Relaxed structures: Pm-3m RuAl(100) on Fm-3m Cu(111)

3 cells of RuAl(100) on 5 of Cu(111), with [011] along [1-21]; the film is strained by +3.8% and −0.1% in the plane and −1.3% along its normal. The learned potential PET-MAD placed the film on the substrate, for up to three pairs of terminations. DFT then relaxed up to 6 Å on each side of the interface, with the rest of the substrate held and the rest of the film rigid, and the same atoms of each slab alone.

The interface (12 Al, 30 Cu and 12 Ru atoms), relaxed in r2SCAN+rVV10:
54
Lattice="0 4.3716 0 -6.3098 -2.1858 0 0 0 35.84" pbc="T T F"
Cu -5.047 -1.462 6.778
Cu -3.785 0.724 6.778
Cu -1.261 0.724 6.778
Cu -2.523 2.909 6.778
Cu 0.001 2.909 6.778
Cu -3.786 -0.734 8.806
Cu -5.048 1.452 8.806
Cu -2.524 1.452 8.806
Cu 0 1.452 8.806
Cu -1.262 3.638 8.806
Cu -6.305 -2.184 10.838
Cu -5.043 0.002 10.838
Cu -2.519 0.002 10.838
Cu -3.781 2.188 10.838
Cu -1.257 2.188 10.838
Cu -5.047 -1.458 12.886
Cu -3.797 0.735 12.883
Cu -1.271 0.726 12.887
Cu -2.519 2.918 12.882
Cu -0.004 2.922 12.905
Cu -3.764 -0.726 14.91
Cu -0.001 1.425 14.904
Cu -2.542 1.46 14.915
Cu -5.048 1.472 14.976
Cu -1.259 3.652 14.979
Cu -5.054 -0.079 16.88
Cu -1.251 2.101 16.897
Cu -2.555 0.061 17.031
Cu -3.751 2.251 17.041
Cu 0.001 4.223 17.215
Ru -6.284 -0.613 19.06
Ru -4.259 0.902 19.072
Ru -2.003 3.128 19.081
Al -4.13 -1.18 20.53
Al -2.126 1.024 20.527
Al -6.285 1.394 20.577
Ru -6.283 -0.943 21.95
Ru -4.184 1.104 21.98
Ru -2.073 3.297 21.983
Al -4.183 -1.058 23.45
Al -2.073 1.132 23.45
Al -6.283 1.199 23.457
Ru -6.282 -1.031 24.899
Ru -4.179 1.155 24.899
Ru -2.076 3.341 24.899
Al -4.179 -1.031 26.322
Al -6.282 1.154 26.322
Al -2.075 1.155 26.322
Ru -6.284 -1.035 27.885
Ru -4.181 1.151 27.885
Ru -2.077 3.337 27.885
Al -4.18 -1.031 29.106
Al -6.283 1.154 29.106
Al -2.076 1.154 29.106

The strained slab of Pm-3m RuAl(100) alone (12 Al and 12 Ru atoms), relaxed in r2SCAN+rVV10:
24
Lattice="0 4.3716 0 -6.3098 -2.1858 0 0 0 23.04" pbc="T T F"
Ru -4.126 0.789 6.54
Ru -0.034 1.506 6.542
Ru -2.08 3.333 6.607
Al -4.193 -1.21 7.966
Al -2.08 1.147 7.997
Al -6.276 1.319 7.967
Ru -6.287 -0.968 9.387
Ru -4.183 1.078 9.388
Ru -2.08 3.333 9.394
Al -4.184 -1.072 10.878
Al -2.08 1.148 10.882
Al -6.286 1.182 10.878
Ru -6.287 -1.038 12.318
Ru -4.183 1.148 12.318
Ru -2.08 3.334 12.318
Al -4.183 -1.038 13.741
Al -6.286 1.147 13.741
Al -2.08 1.147 13.741
Ru -6.288 -1.042 15.304
Ru -4.185 1.144 15.304
Ru -2.082 3.33 15.304
Al -4.184 -1.038 16.525
Al -6.287 1.147 16.525
Al -2.081 1.147 16.525

The interface (12 Al, 30 Cu and 12 Ru atoms), relaxed in r2SCAN+rVV10:
54
Lattice="0 4.3716 0 -6.3098 -2.1858 0 0 0 35.84" pbc="T T F"
Cu -5.047 -1.462 6.819
Cu -3.785 0.724 6.819
Cu -1.261 0.724 6.819
Cu -2.523 2.909 6.819
Cu 0.001 2.909 6.819
Cu -3.786 -0.734 8.846
Cu -5.048 1.452 8.846
Cu -2.524 1.452 8.846
Cu 0 1.452 8.846
Cu -1.262 3.638 8.846
Cu -6.305 -2.184 10.879
Cu -5.043 0.002 10.879
Cu -2.519 0.002 10.879
Cu -3.781 2.188 10.879
Cu -1.257 2.188 10.879
Cu -5.045 -1.447 12.91
Cu -3.779 0.731 12.925
Cu -0.002 2.921 12.924
Cu -1.261 0.727 12.95
Cu -2.52 2.911 12.953
Cu -5.044 1.486 14.928
Cu -6.302 -0.712 14.959
Cu -3.785 -0.717 14.973
Cu -2.524 1.434 15.016
Cu -1.251 3.626 15.015
Cu -6.272 -2.123 17.014
Cu -5.049 0.117 16.988
Cu -3.796 2.219 17.017
Cu -2.497 -0.095 17.085
Cu -1.271 2.106 17.072
Al -4.953 -1.071 19.06
Al -2.845 1.221 19.076
Al -0.756 3.382 19.073
Ru -2.854 -0.986 20.337
Ru -4.955 1.152 20.329
Ru -0.745 1.188 20.333
Al -4.955 -1.02 21.855
Al -2.851 1.19 21.857
Al -0.748 3.369 21.855
Ru -4.954 1.176 23.308
Ru -0.748 1.181 23.31
Ru -2.851 3.368 23.31
Al -4.954 -1.007 24.743
Al -2.851 1.179 24.743
Al -0.748 3.365 24.743
Ru -4.953 1.18 26.224
Ru -0.746 1.18 26.224
Ru -2.849 3.366 26.224
Al -4.953 -1.008 27.68
Al -2.849 1.178 27.68
Al -0.746 3.364 27.68
Ru -4.951 1.179 29.031
Ru -0.745 1.179 29.031
Ru -2.848 3.365 29.031

The strained slab of Pm-3m RuAl(100) alone (12 Al and 12 Ru atoms), relaxed in r2SCAN+rVV10:
24
Lattice="0 4.3716 0 -6.3098 -2.1858 0 0 0 23.04" pbc="T T F"
Al -4.954 -1.01 6.569
Al -2.85 1.176 6.569
Al -0.747 3.362 6.569
Ru -4.954 1.176 7.755
Ru -0.747 1.176 7.755
Ru -2.851 3.362 7.755
Al -4.954 -1.01 9.327
Al -2.851 1.176 9.327
Al -0.747 3.362 9.327
Ru -4.954 1.176 10.771
Ru -0.747 1.176 10.771
Ru -2.851 3.362 10.771
Al -4.954 -1.01 12.208
Al -2.851 1.176 12.208
Al -0.748 3.362 12.208
Ru -4.952 1.177 13.688
Ru -0.746 1.177 13.688
Ru -2.849 3.363 13.688
Al -4.952 -1.01 15.145
Al -2.849 1.175 15.145
Al -0.746 3.361 15.145
Ru -4.951 1.176 16.496
Ru -0.744 1.176 16.496
Ru -2.848 3.362 16.496
